Relaxed structures: amorphous Al68Hf32 oxynitride with 23% N

A learned potential made each cell by melting and quenching, and DFT then relaxed it at 0 K.

A cell of the glass, with its volume free (Al28Hf13N14O47), relaxed in r2SCAN+rVV10:
102
Lattice="10.4347 0 0 0 10.4347 0 0 0 10.4347" pbc="T T T"
Hf 7.722 5.168 0.03
N 5.721 4.023 0.178
Al 2.2 5.391 0.343
Al 9.8 7.286 0.28
O 5.506 9.439 0.331
N 3.857 1.369 0.353
Hf 4.403 7.791 0.428
Al 8.932 2.203 0.53
Al 10.138 9.918 0.815
O 8.092 8.434 0.937
Hf 1.97 2.029 0.989
O 0.072 2.797 1.084
O 9.415 5.728 1.169
O 6.49 1.161 1.316
O 3.579 5.787 1.435
Al 4.827 0.323 1.519
Al 5.338 5.35 1.499
O 1.221 0.19 1.556
O 0.151 8.332 1.64
O 8.943 0.501 1.735
O 8.224 3.382 1.739
Al 2.051 9.034 1.658
Al 10.067 4.257 1.954
O 1.321 5.035 2.039
O 7.067 5.767 1.987
O 3.783 9.418 2.226
O 5.328 7.417 2.337
Al 7.192 7.779 2.388
Hf 6.425 2.805 2.604
O 2.247 7.61 2.761
O 2.461 2.742 2.933
N 4.909 4.196 2.871
O 4.761 1.252 3.167
Hf 0.218 6.832 3.178
O 6.913 9.456 3.214
Al 8.284 0.173 3.321
Hf 2.954 4.744 3.281
Al 3.898 7.9 3.405
Al 8.065 5.408 3.488
O 9.745 4.865 3.563
N 8.46 7.232 3.637
O 7.386 1.484 4.099
Al 3.358 1.892 4.259
N 7.128 3.998 4.251
O 3.888 6.238 4.362
Al 5.434 4.691 4.594
O 9.364 10.094 4.624
Hf 5.619 10.3 4.563
O 1.943 0.824 4.847
N 0.414 7.82 4.848
N 4.265 8.858 4.972
O 3.887 3.594 5.077
Al 9.103 8.247 5.061
O 9.925 2.4 5.329
Al 8.113 2.831 5.274
Al 0.205 0.749 5.371
O 1.254 5.179 5.48
O 4.395 1.172 5.607
O 6.081 5.919 5.701
Al 1.121 6.848 6.154
Al 0.252 3.867 6.251
O 8.828 4.569 6.331
Hf 4.308 7.11 6.254
Hf 2.824 9.932 6.304
O 6.499 10.121 6.358
Al 7.614 5.897 6.614
N 8.22 7.667 6.607
Al 3.513 3.668 6.834
O 7.433 2.401 6.883
N 2.521 7.918 6.914
O 0.559 0.027 6.963
O 1.897 3.099 7
O 3.834 5.348 7.155
Al 6.833 8.668 7.312
Hf 5.541 1.314 7.415
O 0.22 6.942 7.661
O 5.521 7.586 7.754
N 3.876 0.06 7.888
Al 8.364 3.565 7.928
O 10.172 3.364 7.973
N 4.677 3.092 8.171
O 7.088 5.033 8.166
Al 9.196 7.874 8.244
Al 0.118 0.168 8.699
Al 1.303 2.882 8.668
O 7.771 9.184 8.672
Hf 5.087 5.17 8.817
Hf 1.78 7.697 8.894
O 6.319 1.163 9.233
N 1.454 1.21 9.408
O 8.679 6.657 9.437
Al 3.064 0.214 9.5
O 3.375 6.362 9.508
N 10.379 8.894 9.482
O 8.34 3.366 9.702
O 9.209 0.77 9.849
Al 5.168 2.411 9.945
O 2.101 3.77 10.046
O 0.951 6.478 10.26
O 5.875 6.463 10.324
N 2.73 8.942 10.288
Hf 7.349 10.118 10.378

A cell of the glass, with its volume free (Al28Hf13N14O47), relaxed in r2SCAN+rVV10:
102
Lattice="10.5293 0 0 0 10.5293 0 0 0 10.5293" pbc="T T T"
O 4.587 3.865 0.217
N 0.439 6.339 0.205
Al 1.012 8.207 0.302
Al 3.612 8.998 0.332
Al 5.572 0.95 0.502
N 9.918 1.131 0.63
O 4.63 7.599 0.7
Hf 8.938 9.924 0.822
O 7.555 4.702 0.955
O 0.741 3.999 1.17
O 6.896 0.559 1.596
O 4.341 1.611 1.64
N 2.303 9.285 1.611
O 7.372 8.479 1.728
O 10.381 8.372 1.774
Al 0.488 5.676 1.945
Al 4.412 3.645 2.039
Hf 10.463 2.424 2.1
O 4.453 5.474 2.402
Hf 5.464 7.212 2.468
O 1.559 1.463 2.565
O 8.539 2.864 2.559
Hf 3.101 0.385 2.74
Al 7.113 1.91 2.747
Al 7.975 4.692 2.682
O 5.945 3.263 2.939
O 1.769 6.583 2.864
Hf 8.798 7.507 2.929
O 8.869 10.21 2.91
O 7.093 6.259 3.009
Al 1.402 8.38 3.048
Al 6.968 9.83 2.998
N 9.606 5.592 3.104
O 5.15 9.401 3.068
O 3.043 3.675 3.215
O 6.864 0.775 4.041
O 0.339 3.226 4.065
Hf 3.158 5.565 4.178
O 10.39 8.388 4.228
O 4.397 7.278 4.251
O 7.697 8.555 4.347
O 2.603 9.32 4.333
Al 2.049 2.768 4.424
O 7.771 4.238 4.52
Al 9.404 9.969 4.568
O 2.93 1.21 4.676
Al 6.105 3.769 4.661
Al 4.423 8.981 4.695
O 0.189 0.531 4.944
Al 9.539 4.144 4.859
O 4.904 4.908 5.21
O 5.83 2.361 5.644
O 2.354 4.09 5.638
O 1.944 6.61 5.587
Al 1.826 0.02 5.666
Al 6.726 0.695 5.794
N 5.706 9.497 5.94
O 8.498 0.109 6.009
Hf 0.028 7.273 6.026
Al 7.093 8.237 6.008
O 9.878 5.332 6.183
O 9.352 2.986 6.296
Al 10.109 1.404 6.494
O 6.574 6.637 6.643
O 0.909 9.158 6.59
O 8.795 8.101 6.687
O 1.408 1.446 6.802
Al 5.159 5.604 6.802
Al 5.5 2.57 7.342
Hf 1.846 5.136 7.323
N 3.344 10.09 7.401
Al 9.254 4.25 7.644
N 3.746 6.506 7.6
Hf 2.431 8.197 7.647
N 6.507 1.051 7.684
O 5.776 4.237 7.774
N 0.779 6.833 7.894
Al 2.632 1.16 8.027
Hf 5.357 9.961 8.031
O 3.967 2.357 8.132
Hf 8.904 9.624 8.182
N 9.636 1.023 8.271
Al 7.128 6.853 8.335
O 6.916 8.597 8.256
O 0.262 4.175 8.512
O 8.614 5.971 8.652
O 8.147 3.365 8.756
Al 7.833 1.583 8.972
Al 10.052 6.896 9.236
N 2.612 4.739 9.317
O 5.96 6.149 9.441
Al 0.29 1.36 9.629
N 2.024 1.741 9.668
Al 3.298 3.074 9.66
Hf 3.903 6.3 9.685
N 2.599 8.052 9.673
N 9.976 8.752 9.697
O 7.8 10.426 9.741
Hf 6.648 4.206 9.904
O 6.445 2.159 10.109
Al 0.956 4.698 10.065
O 4.759 10.19 10.138

A cell of the glass, with its volume free (Al28Hf13N14O47), relaxed in r2SCAN+rVV10:
102
Lattice="10.6106 0 0 0 10.6106 0 0 0 10.6106" pbc="T T T"
N 7.003 3.969 0.146
O 2.877 8.9 0.143
Hf 9.503 8.623 0.235
Al 9.16 0.775 0.466
O 4.134 2.992 0.472
O 2.755 5.368 0.489
O 0.121 10.349 0.508
Al 5.808 2.604 0.58
N 8.381 7.038 1.123
Hf 2.284 7.262 1.108
Hf 1.97 0.04 1.228
O 5.467 9.911 1.251
O 0.569 3.605 1.353
Hf 9.825 5.614 1.558
O 6.063 5.663 1.821
Al 2.041 4.5 1.914
Al 7.116 4.21 1.986
O 8.839 1.424 2.136
O 1.073 6.006 2.304
O 9.24 9.102 2.26
N 6.07 2.756 2.526
O 1.632 8.937 2.509
Al 10.136 2.631 2.569
N 8.838 4.155 2.615
N 0.943 1.161 2.683
O 3.656 7.304 2.748
Al 5.654 9.652 2.913
Al 5.229 6.545 3.038
Al 8.147 7.889 3.04
N 2.901 3.556 3.116
Al 7.36 1.64 3.224
O 6.293 7.969 3.257
O 3.935 10.093 3.325
Hf 10.489 10.029 3.49
O 7.021 10.559 3.488
Al 4.625 3.372 3.57
O 9.215 6.525 3.645
Al 2.929 8.611 3.756
O 10.589 3.282 4.2
O 4.98 5.221 4.196
Hf 1.777 2.362 4.306
Al 9.406 4.718 4.381
O 8.576 8.721 4.657
O 4.081 2.03 4.873
O 7.591 1.964 4.939
O 0.532 8.641 4.905
Al 3.808 0.143 5.006
O 9.813 0.482 4.964
Al 9.882 7.332 5.146
O 2.046 0.531 5.241
O 0.107 5.617 5.399
O 7.957 4.662 5.474
N 3.384 8.779 5.529
O 5.491 10.444 5.562
Hf 7.778 10.453 5.56
Al 4.726 5.525 5.933
O 2.221 3.497 6.108
O 2.947 6.014 6.184
Al 7.197 3.078 6.28
O 5.383 3.87 6.326
Al 3.88 2.886 6.461
Al 1.426 5.049 6.454
Hf 0.629 10.152 6.57
O 8.956 6.966 6.65
Al 2.533 7.683 6.728
O 5.44 6.848 6.827
Hf 5.124 8.963 6.851
O 7.086 8.994 6.963
Al 8.39 5.32 7.107
N 9.28 10.131 7.225
O 6.887 1.487 7.334
O 0.932 8.086 7.391
O 0.467 1.468 7.56
N 8.558 3.47 7.616
Al 8.618 8.461 7.595
O 2.151 10.33 7.919
Hf 9.125 1.497 8.072
N 3.812 2.252 8.129
O 1.007 5.502 8.099
O 3.507 7.955 8.215
Al 5.412 1.297 8.406
Al 2.059 1.467 8.531
N 4.901 10.145 8.529
Al 4.862 6.818 8.559
O 7.648 5.586 8.703
Al 0.348 6.984 8.716
O 4.556 5.176 8.793
O 9.36 7.744 9.002
Al 3.215 9.666 9.166
O 1.551 3.038 9.378
Al 8.276 3.917 9.441
Hf 3.377 3.889 9.609
N 5.856 7.683 9.787
O 6.112 1.335 10.039
N 9.393 2.197 9.977
O 2.601 0.688 10.108
Hf 6.227 9.721 10.136
Al 0.123 3.393 10.241
O 9.723 4.849 10.228
N 8.243 10.065 10.203
Hf 6.931 6.175 10.532
O 0.639 7.333 10.507

A cell of the glass, with its volume free (Al28Hf13N14O47), relaxed in r2SCAN+rVV10:
102
Lattice="10.6063 0 0 0 10.6063 0 0 0 10.6063" pbc="T T T"
Al 5.019 7.461 0.015
O 5.349 3.807 0.121
N 8.028 4.504 0.078
O 8.589 10.25 0.192
Al 6.402 5.253 0.293
O 2.979 5.043 0.424
N 0.227 5.034 0.488
Al 1.829 0.887 0.607
O 1.551 2.574 0.599
N 3.298 7.822 0.566
O 6.141 8.673 0.697
Al 9.303 1.074 0.844
Al 6.441 2.552 0.758
Hf 1.65 6.82 0.989
Hf 9.781 8.743 1.003
O 0.285 0.175 1.144
Al 9.263 3.756 1.218
N 5.505 6.241 1.514
O 8.03 1.964 1.694
O 5.486 1.487 1.762
O 2.746 0.615 2.065
Hf 1.403 3.973 2.08
Al 3.947 5.242 2.159
Al 6.495 7.617 2.339
O 3.411 3.471 2.448
N 0.72 8.236 2.446
O 8.156 8.447 2.456
Al 3.992 1.839 2.575
O 6.501 3.598 2.718
N 10.172 3.437 2.765
N 2.093 5.826 2.785
Al 6.865 1.844 3.147
Hf 1.19 10.197 3.186
O 6.728 0.055 3.552
N 9.786 0.104 3.596
Al 8.203 9.744 3.644
O 5.293 8.215 3.661
Al 6.282 4.874 3.87
O 4.577 5.443 3.87
O 7.203 6.387 3.888
O 1.41 1.754 4.227
Hf 1.117 6.99 4.188
N 4.548 1.539 4.337
Hf 9.941 2.187 4.372
O 2.945 10.167 4.436
Hf 5.016 10.067 4.462
O 7.885 2.129 4.62
Al 4.44 6.988 4.705
O 2.848 7.664 5.032
O 9.89 6.486 5.098
O 0.839 9.091 5.129
Al 2.814 1.433 5.24
Al 8.21 7.109 5.173
N 8.344 9.011 5.341
Al 9.937 9.931 5.42
O 6.273 4.068 5.499
O 1.493 5.347 5.537
Al 5.174 2.651 5.644
O 9.424 3.603 5.909
Al 2.506 9.247 6.027
O 10.226 0.902 6.075
O 3.478 3.019 6.129
Al 7.72 2.937 6.334
O 4.635 6.262 6.311
O 4.661 9.316 6.267
O 6.255 1.806 6.719
Hf 3.1 4.882 6.708
Hf 10.427 5.154 6.694
O 2.607 0.478 6.764
N 7.558 6.981 6.917
Al 8.029 8.751 7.186
Hf 6.176 5.686 7.603
O 1.87 8.548 7.614
O 9.74 9.534 7.69
Al 9.939 0.812 7.76
O 7.303 4.031 7.835
O 8.452 1.752 7.878
O 1.505 4.642 7.932
Al 5.233 9.5 7.927
O 10.178 6.707 7.975
Al 6.628 1.051 8.312
O 4.289 4.839 8.323
Al 0.241 8.265 8.315
O 4.785 0.547 8.436
Al 3.089 1.145 8.379
N 7 9.733 8.377
O 0.659 1.524 8.605
O 9.741 4.191 8.555
O 4.515 8.28 8.91
O 2.967 2.741 9.11
Al 8.267 3.182 9.171
Hf 0.856 3.323 9.426
O 6.07 6.336 9.522
Hf 2.683 8.803 9.57
O 2.564 0.158 9.823
O 6.955 1.987 9.778
Al 3.875 4.07 9.837
Hf 9.454 5.933 9.836
N 0.712 8.125 10.106
Al 7.401 9.075 10.133
N 8.585 7.653 10.369
O 9.644 2.494 10.452

A cell of the glass, with its volume free (Al28Hf13N14O47), relaxed in r2SCAN+rVV10:
102
Lattice="10.4252 0 0 0 10.4252 0 0 0 10.4252" pbc="T T T"
O 4.649 1.205 0.036
N 10.225 3.395 0.071
N 7.066 4.157 0.058
N 3.537 9.184 0.078
Al 5.587 2.804 0.324
N 0.415 8.683 0.441
N 1.631 0.819 0.513
Hf 8.432 2.575 0.498
Al 3.023 4.379 0.534
O 9.046 0.576 0.596
O 0.333 6.186 0.72
Al 7.029 5.821 0.812
N 3.218 6.172 1.033
Al 3.372 0.398 1.062
Hf 7.254 10.159 1.202
Al 0.132 10.348 1.189
O 4.514 3.852 1.305
Al 9.402 7.289 1.464
N 6.775 1.717 1.662
Hf 0.011 4.445 1.74
O 1.978 3.792 1.845
Hf 1.743 7.535 1.86
O 8.514 5.729 2.031
O 8.496 8.787 2.093
O 6.075 6.307 2.376
O 9.123 2.899 2.476
O 5.783 9.443 2.559
N 3.5 0.929 2.794
Hf 4.144 5.481 2.896
Al 2.818 2.649 2.979
O 0.194 10.166 2.955
N 0.023 7.245 3.136
O 2.619 8.826 3.116
Al 7.23 2.542 3.302
Al 6.019 7.873 3.33
O 2.347 6.151 3.5
Al 1.862 0.177 3.621
Al 5.109 0.409 3.638
Al 9.569 8.802 3.602
O 1.344 1.96 3.654
Al 7.77 5.816 3.669
O 3.867 3.761 3.881
O 7.04 4.235 3.939
O 0.122 4.345 3.965
Al 10.193 2.564 4.097
O 7.536 7.533 4.122
O 5.738 1.991 4.156
Al 0.773 5.973 4.3
O 4.726 7.122 4.352
O 8.459 2.281 4.713
Al 3.225 8.582 4.823
O 7.171 10.38 4.773
N 4.556 9.853 5.158
Al 4.999 3.169 5.279
O 8.466 5.721 5.382
N 9.383 9.082 5.391
N 1.983 9.97 5.383
Al 8.634 0.535 5.511
Al 7.992 3.911 5.637
O 10.38 1.251 5.69
Al 8.33 7.551 5.902
O 0.881 6.027 6.046
Al 6.13 9.72 5.984
O 4.378 4.723 6.123
Al 3.368 0.447 6.214
O 3.062 7.497 6.245
Al 0.399 9.812 6.236
O 3.802 2.183 6.275
O 6.472 3.347 6.379
O 6.641 8.058 6.496
Hf 4.883 6.603 6.576
O 1.316 3.43 7.114
Al 0.104 4.745 7.116
N 9.034 3.683 7.209
O 8.729 0.743 7.291
Al 10.161 2.118 7.287
O 6.013 0.27 7.444
Al 1.976 6.674 7.397
Hf 3.338 3.666 7.676
O 8.759 7.381 7.73
O 6.385 5.808 7.821
O 0.319 9.123 7.892
O 3.195 0.081 7.964
O 3.437 5.785 8.14
Hf 6.931 3.882 8.326
O 4.939 8.126 8.254
Al 7.49 0.483 8.428
O 0.637 5.801 8.411
O 0.692 1.292 8.554
O 5.017 3.316 8.845
Hf 6.984 7.606 8.758
O 2.042 7.762 8.86
Hf 4.85 10.122 9.096
O 7.384 2.006 9.218
Hf 10.246 7.416 9.189
Hf 1.675 9.86 9.245
O 2.507 3.431 9.589
N 6.91 9.61 9.65
Hf 3.86 7.234 9.811
Al 1.139 2.32 9.948
O 5.845 6.798 10.276
O 8.398 7.059 10.302

A cell of the glass, with its volume free (Al28Hf13N14O47), relaxed in r2SCAN+rVV10:
102
Lattice="10.5214 0 0 0 10.5214 0 0 0 10.5214" pbc="T T T"
O 10.349 3.236 0.024
Al 2.955 4.774 0.091
Al 0.979 6.79 0.083
N 7.976 9.663 0.439
N 4.888 5.055 0.648
Al 8.71 5.906 0.623
Al 6.985 0.712 0.684
Al 7.185 8.048 0.705
Al 9.767 9.496 0.809
O 2.619 6.456 0.886
Al 4.015 7.548 0.916
O 8.276 1.895 1.024
O 0.307 8.1 1.301
Al 1.985 10.394 1.346
O 7.811 4.514 1.375
O 10.381 5.545 1.412
Al 0.416 3.872 1.516
O 2.147 3.997 1.535
O 0.227 0.093 1.795
N 5.65 7.931 1.821
O 2.972 8.925 1.757
O 4.974 2.908 1.878
O 5.808 0.515 2.002
N 8.317 7.18 2.028
Al 8.42 3.082 2.3
Hf 5.901 4.629 2.441
O 2.389 0.998 2.614
Al 5.727 9.503 2.77
Hf 10.147 6.988 2.967
N 10.142 3.154 3.107
Al 2.688 4.628 3.078
Hf 4.253 1.626 3.21
Al 6.989 7.438 3.278
O 4.258 5.283 3.411
O 7.144 3.079 3.474
Al 2.982 8.896 3.533
Hf 0.407 1.192 3.595
O 1.411 5.804 3.598
O 4.357 9.961 3.812
O 2.851 3.111 4.011
O 6.474 5.987 4.064
N 6.826 9.047 4.199
O 9.024 0.789 4.318
O 1.726 9.635 4.52
O 9.472 5.83 4.611
O 3.251 7.507 4.628
O 9.812 8.223 4.555
Al 9.853 4.139 4.848
N 5.305 1.525 4.986
Hf 7.398 1.95 5.242
Al 1.926 6.295 5.21
O 1.05 1.782 5.383
Hf 4.856 5.907 5.398
Al 5.628 10.181 5.361
Hf 8.534 9.577 5.451
Al 2.147 3.372 5.654
O 3.032 5.072 5.731
O 8.529 3.504 5.838
O 5.537 4.162 5.987
O 0.641 4.279 6.062
Al 9.751 6.983 6.073
Hf 2.485 8.915 6.275
O 4.569 9.266 6.428
N 7.108 0.12 6.467
N 1.074 7.207 6.549
Al 4.89 2.483 6.553
O 9.726 0.074 6.881
Al 0.617 1.043 6.948
O 3.188 2.782 6.885
O 6.162 6.486 7.033
O 6.664 2.488 7.205
N 8.675 8.173 7.197
Hf 7.24 4.447 7.35
O 9.097 5.658 7.298
O 3.557 7.286 7.35
N 1.948 10.379 7.547
O 4.651 1.214 7.899
Hf 5.393 8.146 7.922
Al 2.065 6.695 8.113
N 0.836 2.348 8.188
Al 6.37 1.031 8.317
Hf 0.136 4.192 8.317
Al 8.675 6.881 8.54
Hf 8.544 9.855 8.468
Hf 2.798 1.716 8.638
O 8.604 3.84 8.841
O 6.4 9.693 8.755
O 8.187 1.223 8.942
O 5.9 4.35 8.918
Al 1.411 9.645 9.115
N 1.697 5.278 9.227
O 1.729 7.956 9.351
O 10.261 9.763 9.619
O 4.706 7.415 9.721
Al 5.753 5.873 9.826
O 9.862 6.553 9.795
Al 8.881 2.486 9.942
O 3.48 3.118 9.919
N 7.364 6.732 9.875
O 6.025 1.723 10.068
O 2.313 0.218 10.2
Al 5.179 3.256 10.404
